Relaxed structures from a DFT study of a C dangling bond (backed by three Si) near the interface of SiO2 on the polar faces of 4H-SiC

They can include metastable forms and reference structures, such as a clean host or a free molecule. Learned potentials proposed many of the starting structures, and made any amorphous part.

A reaction's end (C91H9O63Si120, charge +1), relaxed in r2SCAN:
283
Lattice="11.0972 0 0 -0.4268 11.089 0 -0.8096 0.6209 25.9901" pbc="T T T"
C 4.051 4.623 0.499
C 4.925 1.631 0.643
C 3.168 7.622 0.621
C 7.956 1.075 0.729
C 1.884 2.374 0.749
C 7.094 3.906 0.664
C 0.969 5.3 0.718
C 6.156 6.842 0.699
C 8.27 9.027 0.695
C 2.314 10.558 0.748
C 10.846 0.105 0.754
C 10.032 3.045 0.769
C 9.186 6.07 0.804
C 0.181 8.289 0.793
C 5.301 9.81 0.771
Si 3.611 2.889 1.24
Si 2.742 5.858 1.172
Si 5.67 5.141 1.313
Si 4.87 8.082 1.333
Si 1.892 8.816 1.34
Si 7.027 10.315 1.265
Si 1.455 0.654 1.376
Si 6.548 2.118 1.389
Si 0.618 3.577 1.381
Si 8.8 4.322 1.392
Si -0.22 6.589 1.431
Si 7.853 7.321 1.355
Si 9.981 9.495 1.376
Si 4.023 11.027 1.363
Si 9.642 1.364 1.488
C 2.748 5.84 3.12
C 6.588 2.165 3.233
C 3.614 2.894 3.159
C 8.735 4.351 3.249
C 5.731 5.098 3.182
C 7.874 7.317 3.229
C 4.877 8.069 3.211
C 1.902 8.803 3.225
C 7.031 10.315 3.181
C 4.031 11.033 3.236
C 1.464 0.665 3.252
C 9.599 1.386 3.318
C 0.618 3.606 3.255
C -0.224 6.57 3.281
C 9.997 9.518 3.253
Si 2.336 4.124 3.826
Si 4.442 6.343 3.825
Si 6.589 8.57 3.838
Si 6.164 0.419 3.865
Si 3.178 1.173 3.86
Si 0.209 1.892 3.921
Si 8.306 2.631 3.893
Si 5.293 3.385 3.856
Si 10.45 4.844 3.893
Si 7.443 5.595 3.854
Si 1.494 7.072 3.853
Si 9.582 7.803 3.891
Si 3.602 9.302 3.868
Si 0.616 10.023 3.881
Si 8.726 10.748 3.898
C 6.168 0.418 5.748
C 5.309 3.38 5.743
C 2.341 4.123 5.731
C 7.44 5.593 5.738
C 4.454 6.34 5.721
C 1.492 7.071 5.744
C 6.589 8.565 5.731
C 3.181 1.171 5.756
C 0.198 1.895 5.79
C 8.295 2.63 5.764
C 10.441 4.848 5.765
C 9.583 7.806 5.767
C 3.606 9.302 5.757
C 0.62 10.027 5.771
C 8.723 10.754 5.773
Si 1.478 0.666 6.409
Si 9.578 1.393 6.392
Si 6.585 2.137 6.384
Si 3.608 2.89 6.394
Si 0.637 3.626 6.387
Si 8.727 4.36 6.378
Si 5.729 5.11 6.367
Si 2.76 5.842 6.387
Si -0.218 6.577 6.377
Si 7.864 7.327 6.367
Si 4.884 8.066 6.375
Si 1.905 8.797 6.395
Si 10.009 9.53 6.404
Si 7.015 10.277 6.4
Si 4.034 11.025 6.395
C 8.729 4.358 8.248
C 5.726 5.112 8.244
C -0.214 6.582 8.248
C 7.861 7.332 8.238
C 1.478 0.671 8.293
C 9.575 1.392 8.259
C 6.58 2.128 8.26
C 3.612 2.886 8.286
C 0.643 3.629 8.259
C 2.759 5.842 8.28
C 4.886 8.064 8.265
C 1.906 8.797 8.28
C 10.01 9.536 8.283
C 7.013 10.281 8.286
C 4.034 11.021 8.286
Si 6.992 3.859 8.846
Si 9.161 6.115 8.836
Si 7.873 0.918 8.924
Si 4.881 1.653 8.947
Si 1.908 2.402 8.933
Si 10.038 3.107 8.859
Si 4.032 4.609 8.926
Si 1.052 5.347 8.919
Si 6.163 6.832 8.897
Si 3.188 7.567 8.924
Si 0.196 8.302 8.91
Si 8.295 9.047 8.911
Si 5.308 9.784 8.929
Si 2.33 10.524 8.923
Si -0.665 11.267 8.917
C 10.05 3.097 10.717
C 6.984 3.85 10.694
C 9.161 6.121 10.682
C 7.877 0.924 10.831
C 1.906 2.411 10.835
C 4.037 4.611 10.829
C 1.05 5.344 10.826
C 6.165 6.831 10.791
C 3.192 7.569 10.827
C 0.192 8.297 10.797
C 8.294 9.046 10.803
C 5.309 9.784 10.83
C 2.326 10.525 10.808
C -0.669 11.276 10.805
C 4.879 1.651 10.872
Si 8.731 4.356 11.117
Si 1.471 0.676 11.421
Si 5.77 5.094 11.403
Si -0.259 6.563 11.411
Si 7.88 7.3 11.403
Si 1.895 8.8 11.431
Si 10.012 9.544 11.41
Si 9.586 1.427 11.465
Si 6.605 2.165 11.463
Si 3.6 2.902 11.511
Si 0.603 3.623 11.469
Si 2.763 5.845 11.467
Si 4.901 8.061 11.476
Si 7.019 10.28 11.453
Si 4.021 10.999 11.489
C 8.737 4.34 12.84
C 1.476 0.678 13.276
C 5.814 5.081 13.282
C -0.287 6.535 13.311
C 7.899 7.272 13.298
C 1.877 8.797 13.304
C 10.015 9.56 13.278
C 7.02 10.281 13.339
C 9.583 1.454 13.441
C 6.618 2.177 13.394
C 0.564 3.627 13.42
C 2.782 5.86 13.371
C 4.918 8.055 13.417
C 4.018 10.981 13.409
C 3.582 2.921 13.47
Si 7.635 5.439 13.816
Si 8.354 2.88 13.898
Si 10.194 4.795 13.868
Si 4.553 6.299 13.939
Si 1.419 7.074 13.912
Si 9.595 7.817 13.865
Si 0.617 10.047 13.901
Si 8.728 10.78 13.945
Si 6.167 0.428 13.977
Si 3.163 1.148 13.974
Si 0.225 1.875 14.007
Si 5.346 3.413 13.976
Si 6.661 8.528 13.98
Si 3.555 9.216 14.045
Si 2.246 4.196 14.055
C 8.717 4.409 15.165
H 1.259 7.148 15.359
O 9.537 7.952 15.496
O 0.672 10.216 15.548
O 6.049 0.433 15.592
O 2.961 1.031 15.606
O 5.507 3.621 15.609
O 4.789 6.162 15.569
O 6.988 8.569 15.613
O 8.733 10.527 15.577
O 0.431 1.663 15.668
O 1.995 4.478 15.672
O 3.326 8.941 15.662
Si 8.486 9.016 16.148
Si 1.535 0.549 16.235
H 8.698 4.45 16.251
Si 5.184 4.911 16.536
H 10.402 1.746 17.103
Si 2.398 5.13 17.11
O 2.44 6.746 17.11
Si 3.08 8.242 17.122
Si 6.221 0.745 17.154
O 7.445 1.787 17.315
O 3.879 4.566 17.427
O 6.277 5.276 17.665
O 8.757 8.97 17.716
O 4.886 1.445 17.767
O 4.544 8.174 17.791
O 1.23 11.511 17.837
O 6.087 10.403 17.872
O 10.012 1.525 17.962
O 2.093 9.106 18.075
O 1.496 4.574 18.336
Si 8.603 2.157 18.38
O 8.728 3.778 18.515
Si 5.582 9.062 18.637
O 8.956 6.486 18.7
Si 8.393 7.99 18.945
Si 1.481 10.327 18.943
O 6.781 8.062 19.054
Si 4.56 2.212 19.162
O 2.996 2.595 19.296
Si 5.886 5.037 19.261
O 5.493 3.481 19.43
Si 8.705 5.081 19.479
O 0.062 10.023 19.648
Si 1.882 3.695 19.655
H 4.836 5.932 19.738
O 8.15 1.463 19.776
O 4.855 9.551 19.983
O 7.234 5.231 20.141
O 0.53 2.99 20.207
O 2.503 10.665 20.18
O 4.967 1.162 20.319
O 9.048 8.588 20.285
O 9.806 4.874 20.642
Si 4.057 10.757 20.672
Si 10.088 9.703 20.809
O 2.431 4.651 20.881
Si 8.667 1.175 21.27
Si -0.52 3.605 21.29
O 9.25 10.994 21.313
O 9.517 2.482 21.736
O 1.055 6.709 21.758
O -0.228 9.046 22.076
O 7.352 0.936 22.214
Si 1.642 5.251 22.165
O 4.524 10.646 22.23
O 0.401 4.228 22.502
Si 0.19 7.654 22.745
Si 5.624 11.516 23.052
O 9.958 6.815 23.197
O 2.534 5.505 23.505
O 5.213 1.558 23.826
O 8.835 4.467 24.089
O 1.128 7.922 24.05
O 4.145 3.704 24.249
O 9.719 2.002 24.314
O 5.099 5.978 24.338
O 3.918 8.156 24.259
O 6.663 8.253 24.277
O 2.396 10.118 24.334
O 8.72 10.349 24.332
O 6.174 10.674 24.314
O 0.001 11.243 24.323
O 2.613 1.593 24.368
Si 9.592 5.89 24.456
Si 3.67 5.174 24.598
Si 4.073 2.195 24.736
Si 5.31 7.525 24.814
Si 2.428 8.56 24.759
Si 7.315 9.672 24.83
Si 1.499 11.319 24.895
Si 9.632 11.605 24.88
Si 8.813 3.135 25.028
O 7.379 2.243 25.329
O -0.099 5.673 25.28
O 8.525 6.75 25.345
H 0.996 3.01 25.644
H 6.149 5.165 25.74
H -0.647 8.862 25.687
H 4.456 10.444 25.668
H 6.414 3.758 25.829

A reaction's end (C91H9O63Si120, charge +1), relaxed in r2SCAN:
283
Lattice="11.0972 0 0 -0.4268 11.089 0 -0.8096 0.6209 25.9901" pbc="T T T"
C 3.881 4.541 0.349
H 4.958 4.33 0.547
C 4.926 1.647 0.628
C 3.181 7.617 0.619
C 7.957 1.051 0.727
C 1.837 2.336 0.75
C 0.982 5.289 0.725
C 6.178 6.89 0.701
C 8.283 9.035 0.69
C 10.839 0.098 0.756
C 10.019 3.044 0.78
C 7.065 3.902 0.795
C 9.201 6.066 0.816
C 0.193 8.283 0.798
C 5.308 9.819 0.772
C 2.319 10.553 0.753
Si 3.552 2.823 1.217
Si 2.748 5.866 1.179
Si 4.873 8.102 1.339
Si 1.903 8.814 1.343
Si 7.037 10.326 1.266
Si 1.439 0.629 1.382
Si 6.593 2.172 1.351
Si 0.604 3.567 1.387
Si 8.79 4.314 1.409
Si -0.207 6.583 1.44
Si 7.902 7.35 1.361
Si 9.991 9.494 1.376
Si 4.035 11.042 1.354
Si 9.633 1.358 1.492
Si 6.031 5.259 1.458
C 3.622 2.901 3.139
C 2.773 5.838 3.12
C 6.602 2.153 3.23
C 5.755 5.124 3.242
C 7.894 7.322 3.239
C 4.89 8.076 3.215
C 1.916 8.803 3.229
C 7.043 10.313 3.185
C 4.043 11.038 3.232
C 1.472 0.661 3.257
C 9.608 1.386 3.325
C 0.628 3.605 3.26
C 8.754 4.357 3.273
C -0.205 6.569 3.29
C 10.009 9.519 3.256
Si 5.315 3.371 3.846
Si 2.347 4.122 3.825
Si 4.452 6.36 3.843
Si 6.604 8.578 3.845
Si 6.178 0.427 3.863
Si 3.188 1.173 3.857
Si 0.217 1.89 3.925
Si 8.31 2.628 3.899
Si 10.466 4.843 3.906
Si 7.489 5.606 3.902
Si 1.51 7.073 3.857
Si 9.603 7.808 3.9
Si 3.613 9.312 3.87
Si 0.627 10.022 3.887
Si 8.736 10.749 3.902
C 5.319 3.381 5.738
C 2.353 4.125 5.731
C 4.463 6.345 5.733
C 1.505 7.072 5.747
C 6.6 8.566 5.738
C 6.178 0.418 5.751
C 3.192 1.174 5.755
C 0.208 1.896 5.794
C 8.305 2.631 5.773
C 10.455 4.849 5.776
C 7.457 5.598 5.767
C 9.596 7.807 5.775
C 3.617 9.305 5.759
C 0.63 10.027 5.775
C 8.733 10.754 5.779
Si 1.489 0.668 6.41
Si 9.587 1.394 6.396
Si 6.594 2.137 6.386
Si 3.619 2.892 6.394
Si 0.65 3.626 6.391
Si 8.743 4.357 6.391
Si 5.737 5.111 6.373
Si 2.77 5.843 6.393
Si -0.205 6.578 6.384
Si 7.877 7.334 6.382
Si 4.894 8.071 6.383
Si 1.917 8.798 6.398
Si 10.02 9.533 6.41
Si 7.024 10.28 6.405
Si 4.045 11.027 6.397
C 5.734 5.112 8.248
C 7.87 7.336 8.248
C 1.486 0.671 8.294
C 9.584 1.393 8.263
C 6.588 2.129 8.263
C 3.621 2.887 8.287
C 0.652 3.629 8.264
C 8.739 4.358 8.258
C 2.767 5.842 8.284
C -0.204 6.583 8.254
C 4.894 8.066 8.27
C 1.914 8.798 8.283
C 10.018 9.537 8.288
C 7.021 10.282 8.291
C 4.042 11.023 8.288
Si 9.171 6.116 8.842
Si 7.881 0.92 8.928
Si 4.889 1.653 8.949
Si 1.917 2.401 8.935
Si 10.047 3.107 8.864
Si 7 3.859 8.851
Si 4.04 4.609 8.929
Si 1.06 5.347 8.923
Si 6.171 6.833 8.902
Si 3.195 7.568 8.927
Si 0.205 8.303 8.914
Si 8.304 9.05 8.918
Si 5.316 9.786 8.933
Si 2.338 10.524 8.925
Si -0.657 11.268 8.92
C 10.055 3.096 10.721
C 6.989 3.85 10.698
C 9.167 6.121 10.687
C 7.882 0.924 10.834
C 1.913 2.41 10.836
C 4.043 4.61 10.831
C 1.056 5.344 10.827
C 6.171 6.831 10.796
C 3.198 7.57 10.828
C 0.198 8.297 10.801
C 8.3 9.047 10.808
C 5.314 9.785 10.833
C 2.331 10.525 10.809
C -0.663 11.276 10.808
C 4.886 1.651 10.873
Si 8.737 4.356 11.12
Si 1.477 0.676 11.423
Si 5.776 5.094 11.407
Si -0.253 6.563 11.415
Si 7.886 7.301 11.407
Si 1.901 8.801 11.433
Si 10.018 9.544 11.414
Si 9.591 1.427 11.469
Si 6.61 2.165 11.467
Si 3.606 2.901 11.51
Si 0.607 3.622 11.468
Si 2.769 5.846 11.465
Si 4.906 8.062 11.479
Si 7.024 10.281 11.456
Si 4.025 10.999 11.491
C 8.741 4.339 12.843
C 1.479 0.678 13.277
C 5.817 5.081 13.286
C -0.283 6.535 13.315
C 7.903 7.272 13.302
C 1.881 8.797 13.305
C 10.018 9.56 13.281
C 7.023 10.28 13.342
C 9.586 1.454 13.443
C 6.621 2.176 13.398
C 0.566 3.625 13.415
C 2.786 5.86 13.364
C 4.921 8.055 13.42
C 4.02 10.98 13.409
C 3.586 2.92 13.467
Si 7.639 5.439 13.819
Si 8.357 2.88 13.902
Si 10.198 4.793 13.869
Si 4.554 6.299 13.938
Si 1.424 7.073 13.91
Si 9.598 7.817 13.87
Si 0.62 10.046 13.901
Si 8.731 10.779 13.948
Si 6.168 0.426 13.977
Si 3.165 1.147 13.975
Si 0.228 1.875 14.006
Si 5.348 3.412 13.978
Si 2.25 4.194 14.04
Si 6.663 8.528 13.983
Si 3.557 9.216 14.048
C 8.722 4.408 15.167
H 1.266 7.148 15.357
O 9.539 7.953 15.501
O 0.673 10.214 15.547
O 6.041 0.423 15.591
O 2.959 1.03 15.607
O 5.499 3.621 15.611
O 1.992 4.482 15.649
O 4.777 6.16 15.57
O 6.988 8.568 15.616
O 8.734 10.526 15.581
O 0.43 1.663 15.667
O 3.324 8.937 15.665
Si 1.532 0.548 16.235
Si 8.485 9.015 16.152
H 8.702 4.45 16.253
Si 5.166 4.909 16.538
H 10.392 1.738 17.106
Si 2.378 5.127 17.09
O 2.424 6.743 17.113
Si 3.068 8.238 17.124
Si 6.207 0.74 17.152
O 7.432 1.78 17.306
O 3.856 4.564 17.423
O 6.254 5.277 17.67
O 8.747 8.97 17.722
O 4.873 1.448 17.758
O 4.53 8.169 17.801
O 1.216 11.505 17.837
O 6.069 10.401 17.875
O 9.996 1.519 17.962
O 2.079 9.101 18.073
O 1.443 4.538 18.273
Si 8.586 2.153 18.374
O 8.704 3.775 18.499
Si 5.566 9.062 18.645
O 8.929 6.482 18.69
Si 8.379 7.988 18.948
Si 1.464 10.321 18.943
Si 4.532 2.21 19.15
O 6.768 8.067 19.063
O 2.962 2.579 19.264
Si 5.859 5.038 19.265
O 5.45 3.487 19.431
Si 8.678 5.075 19.466
Si 1.835 3.674 19.596
O 0.047 10.013 19.649
H 4.817 5.942 19.743
O 8.127 1.468 19.772
O 4.839 9.554 19.99
O 7.212 5.222 20.139
O 0.493 2.97 20.174
O 2.482 10.658 20.181
O 4.939 1.165 20.308
O 9.043 8.572 20.29
O 9.781 4.863 20.623
Si 4.036 10.761 20.672
O 2.381 4.676 20.782
Si 10.072 9.699 20.812
Si 8.644 1.17 21.265
Si -0.545 3.593 21.265
O 9.225 10.99 21.298
O 9.497 2.475 21.734
O 0.997 6.735 21.686
Si 1.599 5.277 22.061
O -0.252 9.063 22.095
O 7.333 0.927 22.211
O 4.494 10.66 22.23
O 0.392 4.236 22.452
Si 0.182 7.661 22.734
Si 5.611 11.506 23.056
O 9.968 6.81 23.21
O 2.535 5.549 23.359
O 5.225 1.547 23.854
O 1.162 7.901 24.018
O 4.083 3.681 24.148
O 8.842 4.465 24.102
O 9.765 2.027 24.321
O 5.045 5.966 24.339
O 3.947 8.181 24.276
O 6.685 8.217 24.287
O 2.391 10.112 24.334
O 8.707 10.365 24.324
O 6.154 10.625 24.293
O -0.005 11.223 24.334
O 2.606 1.579 24.366
Si 3.619 5.157 24.46
Si 9.606 5.88 24.467
Si 4.064 2.198 24.725
Si 5.321 7.497 24.81
Si 2.442 8.556 24.751
Si 7.317 9.659 24.821
Si 1.493 11.31 24.899
Si 9.628 11.616 24.878
Si 8.801 3.123 25.036
O 7.435 2.162 25.322
O -0.076 5.664 25.285
O 8.562 6.757 25.363
H 0.949 2.971 25.645
H 6.274 4.579 25.692
H -0.637 8.856 25.692
H 4.467 10.447 25.67

A reaction's end (C91H9O63Si120, charge +1), relaxed in HSE06:
283
Lattice="11.0972 0 0 -0.4268 11.089 0 -0.8096 0.6209 25.9901" pbc="T T T"
C 3.943 4.552 0.389
H 4.986 4.183 0.548
C 4.927 1.647 0.647
C 3.181 7.615 0.633
C 7.961 1.06 0.737
C 0.993 5.287 0.733
C 6.173 6.894 0.71
C 8.279 9.04 0.705
C 10.84 0.102 0.777
C 1.839 2.34 0.766
C 10.018 3.049 0.804
C 7.054 3.908 0.811
C 9.204 6.068 0.819
C 0.193 8.285 0.815
C 5.31 9.825 0.786
C 2.32 10.555 0.772
Si 3.552 2.82 1.241
Si 2.759 5.866 1.205
Si 4.874 8.107 1.35
Si 7.039 10.334 1.282
Si 1.44 0.631 1.401
Si 6.595 2.175 1.371
Si 0.605 3.57 1.406
Si 8.78 4.32 1.422
Si 5.97 5.254 1.444
Si 7.897 7.348 1.368
Si 1.902 8.815 1.359
Si 9.988 9.495 1.391
Si 4.036 11.043 1.371
Si 9.633 1.361 1.513
Si -0.204 6.582 1.455
C 2.771 5.838 3.134
C 6.6 2.155 3.245
C 3.62 2.9 3.154
C 5.744 5.125 3.244
C 7.89 7.323 3.244
C 4.887 8.078 3.225
C 1.915 8.803 3.241
C 7.042 10.316 3.196
C 4.042 11.04 3.245
C 1.471 0.662 3.272
C 9.607 1.388 3.342
C 0.627 3.606 3.275
C 8.749 4.359 3.283
C -0.207 6.569 3.302
C 10.007 9.52 3.268
Si 2.345 4.122 3.837
Si 6.177 0.428 3.874
Si 3.186 1.173 3.869
Si 0.215 1.891 3.936
Si 8.308 2.631 3.909
Si 5.312 3.374 3.856
Si 10.461 4.843 3.914
Si 7.479 5.606 3.901
Si 4.451 6.361 3.853
Si 1.507 7.074 3.867
Si 9.599 7.807 3.906
Si 6.602 8.579 3.85
Si 3.612 9.313 3.88
Si 0.625 10.022 3.897
Si 8.734 10.75 3.912
C 5.316 3.382 5.744
C 2.352 4.125 5.737
C 4.46 6.347 5.738
C 6.598 8.567 5.741
C 6.176 0.418 5.758
C 3.19 1.174 5.762
C 0.207 1.896 5.802
C 8.303 2.632 5.779
C 10.452 4.849 5.781
C 7.453 5.598 5.767
C 1.504 7.072 5.753
C 9.594 7.807 5.779
C 3.615 9.306 5.765
C 0.629 10.027 5.782
C 8.731 10.754 5.785
Si 1.488 0.667 6.415
Si 9.585 1.394 6.398
Si 6.591 2.137 6.388
Si 3.618 2.892 6.398
Si 0.648 3.626 6.394
Si 8.739 4.358 6.392
Si 5.735 5.112 6.375
Si 2.769 5.843 6.397
Si -0.207 6.578 6.385
Si 7.874 7.334 6.38
Si 4.893 8.072 6.385
Si 1.915 8.798 6.402
Si 10.018 9.532 6.412
Si 7.022 10.28 6.408
Si 4.044 11.028 6.401
C 5.732 5.113 8.247
C 7.868 7.336 8.245
C 1.485 0.671 8.295
C 9.582 1.391 8.262
C 6.585 2.128 8.262
C 3.62 2.886 8.288
C 0.652 3.628 8.263
C 8.738 4.358 8.257
C 2.766 5.842 8.284
C -0.205 6.583 8.252
C 4.893 8.066 8.27
C 1.914 8.798 8.283
C 10.017 9.536 8.288
C 7.02 10.282 8.291
C 4.04 11.023 8.289
Si 6.997 3.858 8.844
Si 9.169 6.117 8.834
Si 7.88 0.92 8.925
Si 4.888 1.653 8.949
Si 1.916 2.401 8.933
Si 10.047 3.105 8.858
Si 4.039 4.608 8.927
Si 1.058 5.347 8.921
Si 6.17 6.833 8.899
Si 3.195 7.567 8.925
Si 0.204 8.302 8.911
Si 8.302 9.049 8.914
Si 5.314 9.786 8.931
Si 2.338 10.524 8.924
Si -0.658 11.267 8.917
C 10.056 3.093 10.711
C 6.986 3.848 10.688
C 9.167 6.121 10.676
C 7.882 0.924 10.828
C 1.912 2.41 10.831
C 4.043 4.609 10.824
C 1.056 5.343 10.821
C 6.17 6.831 10.788
C 3.198 7.569 10.822
C 0.198 8.295 10.794
C 8.299 9.046 10.801
C 5.313 9.785 10.828
C 2.331 10.524 10.805
C -0.665 11.275 10.801
C 4.884 1.65 10.869
Si 8.736 4.354 11.097
Si 1.476 0.676 11.412
Si 5.775 5.093 11.395
Si -0.254 6.561 11.403
Si 7.886 7.299 11.395
Si 1.901 8.799 11.423
Si 10.017 9.543 11.401
Si 7.023 10.281 11.446
Si 9.59 1.426 11.461
Si 6.609 2.164 11.458
Si 3.605 2.9 11.504
Si 0.607 3.621 11.461
Si 2.769 5.844 11.455
Si 4.905 8.061 11.471
Si 4.025 10.998 11.486
C 8.741 4.337 12.818
C 1.478 0.677 13.265
C 5.82 5.08 13.271
C -0.283 6.53 13.299
C 7.904 7.267 13.285
C 1.88 8.795 13.293
C 10.018 9.556 13.266
C 7.021 10.279 13.33
C 9.584 1.451 13.43
C 6.622 2.177 13.385
C 0.565 3.623 13.404
C 2.787 5.859 13.352
C 4.921 8.054 13.407
C 4.02 10.978 13.403
C 3.584 2.92 13.458
Si 10.196 4.79 13.846
Si 7.641 5.434 13.795
Si 9.598 7.813 13.85
Si 8.358 2.88 13.877
Si 4.556 6.296 13.922
Si 1.424 7.069 13.894
Si 0.62 10.044 13.885
Si 8.731 10.774 13.932
Si 6.169 0.428 13.968
Si 3.162 1.146 13.963
Si 0.226 1.872 13.993
Si 5.349 3.414 13.963
Si 2.248 4.195 14.029
Si 6.666 8.525 13.963
Si 3.556 9.213 14.037
C 8.723 4.405 15.134
H 1.266 7.141 15.34
O 9.541 7.944 15.479
O 0.671 10.212 15.527
O 6.051 0.438 15.581
O 2.95 1.028 15.592
O 5.503 3.627 15.592
O 1.988 4.487 15.637
O 4.782 6.158 15.55
O 6.994 8.56 15.591
O 8.736 10.512 15.56
O 0.425 1.656 15.652
O 3.323 8.932 15.652
Si 8.488 9.003 16.127
Si 1.526 0.543 16.216
H 8.707 4.446 16.218
Si 5.167 4.91 16.519
Si 6.205 0.746 17.144
H 10.387 1.757 17.089
Si 2.381 5.133 17.073
O 2.426 6.746 17.09
Si 3.063 8.241 17.111
O 7.436 1.772 17.316
O 3.856 4.568 17.4
O 4.876 1.461 17.745
O 6.247 5.272 17.657
O 8.744 8.949 17.695
O 4.515 8.185 17.803
O 1.212 11.491 17.817
O 10.002 1.545 17.948
O 6.05 10.405 17.864
O 2.063 9.092 18.058
O 1.459 4.559 18.271
Si 8.59 2.159 18.373
O 8.693 3.781 18.493
Si 5.561 9.07 18.641
O 8.924 6.48 18.701
Si 8.374 7.987 18.933
Si 1.462 10.315 18.93
O 6.765 8.077 19.048
Si 4.525 2.217 19.136
Si 5.848 5.039 19.249
O 2.958 2.59 19.253
O 5.438 3.492 19.425
Si 8.665 5.072 19.468
Si 1.843 3.691 19.593
H 4.808 5.946 19.724
O 0.054 10.017 19.654
O 8.153 1.476 19.776
O 4.853 9.561 19.994
O 7.196 5.222 20.128
O 0.498 2.994 20.162
O 2.492 10.649 20.157
O 4.928 1.169 20.291
O 9.04 8.583 20.267
O 9.758 4.846 20.631
Si 4.038 10.766 20.662
O 2.392 4.678 20.788
Si 10.073 9.693 20.806
Si 8.657 1.167 21.267
Si -0.54 3.591 21.262
O 9.225 10.977 21.3
O 9.528 2.457 21.741
O 1.014 6.727 21.707
Si 1.612 5.267 22.073
O -0.26 9.039 22.084
O 7.338 0.935 22.205
O 4.497 10.682 22.22
O 0.4 4.231 22.445
Si 0.188 7.653 22.743
Si 5.616 11.517 23.051
O 9.983 6.799 23.231
O 2.537 5.524 23.383
O 5.229 1.551 23.861
O 1.166 7.909 24.023
O 8.847 4.466 24.133
O 4.101 3.685 24.183
O 9.759 2.029 24.347
O 5.053 5.979 24.342
O 3.942 8.183 24.29
O 6.684 8.228 24.309
O 6.16 10.632 24.284
O 2.616 1.581 24.387
O 2.386 10.115 24.358
O 8.71 10.373 24.353
O -0.003 11.239 24.358
Si 3.637 5.163 24.477
Si 9.612 5.879 24.491
Si 4.073 2.196 24.742
Si 5.319 7.508 24.822
Si 2.44 8.56 24.765
Si 7.315 9.671 24.835
Si 1.495 11.316 24.92
Si 9.629 11.622 24.903
Si 8.802 3.124 25.065
O -0.075 5.67 25.315
O 7.439 2.167 25.357
O 8.571 6.756 25.382
H 0.954 2.971 25.663
H 6.266 4.571 25.708
H -0.638 8.86 25.711
H 4.472 10.454 25.683
